Relaxed structures from a DFT study of Nb on Zr's site in free-standing monolayer ZrNCl (β)

They can include metastable forms and reference structures, such as a clean host or a free molecule. Learned potentials proposed many of the starting structures, and made any amorphous part.

A slab (Cl54N54NbZr53, charge +1), relaxed in rev-vdW-DF2:
162
Lattice="16.242 9.3773 0 -16.242 9.3773 0 0 0 22" pbc="T T F"
Cl -3.607 2.082 7.888
Cl -0.001 2.08 7.872
Cl 3.607 2.083 7.888
Cl -9.027 5.212 7.905
Cl -5.412 5.207 7.905
Cl -1.804 5.198 7.903
Cl 1.803 5.198 7.903
Cl 5.413 5.207 7.905
Cl 9.027 5.212 7.905
Cl -14.44 8.337 7.872
Cl -10.838 8.34 7.903
Cl -7.221 8.336 7.906
Cl -3.609 8.333 7.906
Cl 0 8.332 7.905
Cl 3.609 8.333 7.906
Cl 7.221 8.336 7.906
Cl 10.838 8.34 7.903
Cl 14.44 8.338 7.872
Cl -9.026 11.461 7.905
Cl -5.412 11.463 7.906
Cl -1.803 11.464 7.905
Cl 1.803 11.464 7.905
Cl 5.412 11.463 7.906
Cl 9.026 11.461 7.905
Cl -3.6 14.594 7.903
Cl 0 14.589 7.888
Cl 3.6 14.594 7.903
Zr -1.816 1.049 9.649
Zr 1.816 1.049 9.649
Zr 0 16.658 9.649
Zr -7.22 4.168 9.703
Zr -3.612 4.17 9.701
Zr 0 4.168 9.69
Zr 3.612 4.17 9.7
Zr 7.22 4.168 9.703
Zr -12.632 7.293 9.69
Zr -9.022 7.293 9.702
Zr -5.414 7.294 9.705
Zr -1.805 7.294 9.702
Zr 1.805 7.294 9.702
Zr 5.414 7.294 9.704
Zr 9.022 7.293 9.702
Zr 12.632 7.293 9.69
Zr -10.825 10.42 9.701
Zr -7.218 10.419 9.705
Zr -3.61 10.419 9.705
Zr 0 10.418 9.703
Zr 3.61 10.419 9.705
Zr 7.218 10.419 9.705
Zr 10.825 10.42 9.701
Zr -5.415 13.544 9.702
Zr -1.805 13.542 9.701
Zr 1.805 13.542 9.701
Zr 5.414 13.544 9.702
N 0 0 10.116
N -5.41 3.123 10.157
N -1.804 3.104 10.153
N 1.804 3.104 10.153
N 5.409 3.123 10.157
N -3.608 6.248 10.159
N 0 6.242 10.155
N 3.608 6.248 10.159
N -10.836 6.256 10.156
N -7.22 6.251 10.16
N 7.22 6.251 10.16
N 10.836 6.256 10.156
N -12.652 9.388 10.153
N -9.027 9.378 10.159
N -5.414 9.377 10.161
N -1.804 9.377 10.16
N 1.804 9.377 10.16
N 5.414 9.377 10.161
N 9.027 9.378 10.159
N 12.652 9.387 10.153
N -7.218 12.504 10.16
N -3.606 12.506 10.159
N 0 12.508 10.157
N 3.606 12.506 10.159
N 7.218 12.504 10.16
N -1.786 15.64 10.153
N 1.786 15.64 10.153
N -1.718 0.992 11.846
N 1.718 0.992 11.846
N 0 16.771 11.846
N -7.212 4.164 11.874
N -3.593 4.159 11.871
N 0 4.16 11.862
N 3.593 4.159 11.871
N 7.212 4.164 11.874
N -12.639 7.297 11.862
N -9.025 7.291 11.874
N -5.411 7.291 11.876
N -1.802 7.293 11.873
N 1.802 7.293 11.873
N 5.411 7.291 11.876
N 9.025 7.291 11.874
N 12.639 7.297 11.862
N -10.844 10.41 11.871
N -7.222 10.418 11.876
N -3.609 10.423 11.876
N 0 10.427 11.874
N 3.609 10.423 11.876
N 7.222 10.418 11.876
N 10.844 10.41 11.871
N -5.415 13.548 11.874
N 5.415 13.548 11.874
N -1.805 13.564 11.871
N 1.805 13.564 11.871
Nb 0 0 12.168
Zr -5.408 3.123 12.326
Zr -1.79 3.124 12.317
Zr 1.789 3.124 12.317
Zr 5.408 3.123 12.326
Zr -10.823 6.249 12.327
Zr -7.216 6.25 12.33
Zr 7.216 6.25 12.33
Zr 10.823 6.249 12.327
Zr -3.606 6.25 12.329
Zr 0 6.257 12.327
Zr 3.606 6.25 12.329
Zr -12.642 9.365 12.318
Zr -9.026 9.376 12.329
Zr -5.414 9.377 12.332
Zr -1.804 9.381 12.33
Zr 1.804 9.381 12.33
Zr 5.414 9.377 12.332
Zr 9.026 9.375 12.329
Zr 12.642 9.365 12.317
Zr -7.222 12.502 12.33
Zr -3.61 12.506 12.329
Zr 0 12.51 12.326
Zr 3.61 12.506 12.329
Zr 7.222 12.502 12.33
Zr -1.811 15.643 12.317
Zr 1.811 15.643 12.317
Cl 0 2.013 14.073
Cl -3.563 2.057 14.1
Cl 3.562 2.057 14.1
Cl -9.023 5.209 14.127
Cl -5.401 5.198 14.126
Cl -1.792 5.19 14.121
Cl 1.792 5.189 14.121
Cl 5.401 5.198 14.126
Cl 9.023 5.209 14.127
Cl -10.852 8.335 14.121
Cl -7.222 8.333 14.128
Cl -3.605 8.333 14.128
Cl 0 8.336 14.127
Cl 3.605 8.333 14.128
Cl 7.222 8.333 14.128
Cl 10.851 8.335 14.121
Cl -14.499 8.371 14.073
Cl 14.499 8.371 14.073
Cl -9.04 11.456 14.126
Cl -5.414 11.466 14.128
Cl -1.801 11.478 14.126
Cl 1.801 11.478 14.126
Cl 5.414 11.466 14.128
Cl 9.04 11.456 14.126
Cl -3.598 14.608 14.121
Cl 0 14.641 14.1
Cl 3.598 14.608 14.121

A slab (Cl54N54NbZr53, net moment 1 μB), relaxed in rev-vdW-DF2:
162
Lattice="16.242 9.3773 0 -16.242 9.3773 0 0 0 22" pbc="T T F"
Cl -3.607 2.082 7.88
Cl 0 2.079 7.867
Cl 3.607 2.082 7.881
Cl -9.026 5.211 7.895
Cl -5.412 5.208 7.897
Cl -1.804 5.202 7.895
Cl 1.804 5.201 7.892
Cl 5.411 5.207 7.897
Cl 9.024 5.21 7.897
Cl -14.441 8.337 7.865
Cl -10.837 8.339 7.894
Cl -7.221 8.336 7.898
Cl -3.609 8.335 7.895
Cl 0 8.334 7.896
Cl 3.608 8.334 7.898
Cl 7.219 8.335 7.895
Cl 10.835 8.338 7.895
Cl 14.441 8.337 7.868
Cl -9.026 11.461 7.894
Cl -5.413 11.463 7.898
Cl -1.804 11.465 7.897
Cl 1.804 11.464 7.894
Cl 5.413 11.463 7.898
Cl 9.026 11.461 7.897
Cl -3.602 14.592 7.892
Cl 0.001 14.59 7.881
Cl 3.601 14.593 7.895
Zr -1.821 1.052 9.657
Zr -7.221 4.169 9.705
Zr -3.611 4.168 9.704
Zr 0.004 4.172 9.693
Zr 3.609 4.171 9.703
Zr -12.634 7.295 9.693
Zr -9.022 7.291 9.704
Zr -5.412 7.295 9.706
Zr -1.808 7.298 9.704
Zr 1.804 7.293 9.705
Zr 5.415 7.295 9.706
Zr 9.019 7.294 9.704
Zr -14.426 10.423 9.655
Zr -10.823 10.421 9.703
Zr -7.22 10.421 9.706
Zr -3.61 10.418 9.706
Zr 0.002 10.42 9.705
Zr 3.608 10.42 9.706
Zr 7.218 10.417 9.706
Zr 10.828 10.42 9.704
Zr -9.024 13.543 9.705
Zr -5.413 13.545 9.704
Zr -1.807 13.544 9.703
Zr 1.806 13.54 9.703
Zr 5.417 13.545 9.704
Zr -3.612 16.665 9.694
Zr 0.003 16.658 9.655
N -0.007 0.003 10.111
N -1.795 3.114 10.144
N 1.804 3.1 10.147
N -10.838 6.257 10.15
N -12.645 9.389 10.147
N 12.65 9.375 10.144
N -1.784 15.644 10.146
N 1.791 15.634 10.147
N -5.414 3.125 10.151
N 5.406 3.125 10.152
N -3.608 6.245 10.154
N -0.005 6.25 10.15
N 3.611 6.25 10.154
N 7.218 6.246 10.155
N -7.216 6.254 10.154
N 10.826 6.256 10.15
N -9.026 9.374 10.154
N -5.418 9.379 10.156
N -1.801 9.382 10.155
N 1.804 9.374 10.155
N 5.41 9.379 10.156
N 9.03 9.38 10.154
N -7.216 12.506 10.155
N -3.606 12.502 10.154
N -0.003 12.509 10.151
N 3.611 12.508 10.154
N 7.219 12.499 10.155
N -1.717 0.99 11.849
N 1.724 1.005 11.849
N -0.009 16.761 11.849
N -7.208 4.161 11.874
N -3.594 4.168 11.871
N -0.005 4.162 11.864
N 3.601 4.157 11.872
N 7.213 4.168 11.875
N -12.632 7.292 11.864
N -9.023 7.296 11.874
N -5.416 7.291 11.876
N -1.799 7.292 11.874
N 1.803 7.299 11.874
N 5.406 7.289 11.876
N 9.026 7.288 11.874
N 12.636 7.301 11.864
N -10.847 10.408 11.871
N -7.219 10.415 11.876
N -3.608 10.428 11.876
N -0.004 10.425 11.875
N 3.613 10.421 11.877
N 7.221 10.422 11.876
N 10.835 10.408 11.871
N -5.421 13.544 11.874
N 5.411 13.544 11.874
N -1.8 13.556 11.871
N 1.807 13.568 11.871
Nb -16.236 9.375 12.161
Zr -5.403 3.12 12.318
Zr -1.794 3.119 12.308
Zr 1.788 3.128 12.311
Zr -10.821 6.247 12.321
Zr -7.217 6.248 12.324
Zr 3.603 6.248 12.323
Zr 10.825 6.248 12.32
Zr -3.607 6.253 12.323
Zr 0.002 6.256 12.321
Zr 7.215 6.252 12.324
Zr -12.645 9.364 12.31
Zr -9.027 9.378 12.323
Zr -5.412 9.377 12.326
Zr -1.806 9.38 12.324
Zr 1.804 9.384 12.324
Zr 5.416 9.376 12.326
Zr 9.024 9.374 12.323
Zr 12.644 9.371 12.309
Zr -10.832 12.498 12.32
Zr -7.224 12.5 12.324
Zr -3.61 12.51 12.323
Zr 0.003 12.509 12.319
Zr 3.608 12.506 12.323
Zr 7.222 12.504 12.324
Zr -1.814 15.641 12.311
Zr 1.809 15.646 12.309
Cl 0.001 2.015 14.075
Cl -3.564 2.059 14.106
Cl 3.564 2.057 14.103
Cl -9.022 5.209 14.133
Cl -5.402 5.199 14.129
Cl -1.793 5.19 14.124
Cl 1.792 5.192 14.128
Cl 5.402 5.198 14.13
Cl 9.022 5.209 14.131
Cl -10.851 8.334 14.125
Cl -7.222 8.333 14.132
Cl -3.606 8.335 14.135
Cl 0 8.337 14.131
Cl 3.605 8.334 14.132
Cl 7.221 8.332 14.135
Cl 10.85 8.335 14.124
Cl -14.499 8.371 14.076
Cl 14.496 8.37 14.075
Cl -9.04 11.455 14.132
Cl -5.415 11.465 14.132
Cl -1.801 11.477 14.129
Cl 1.802 11.478 14.133
Cl 5.414 11.466 14.132
Cl 9.039 11.456 14.129
Cl -3.6 14.606 14.128
Cl 0 14.639 14.104
Cl 3.599 14.607 14.125
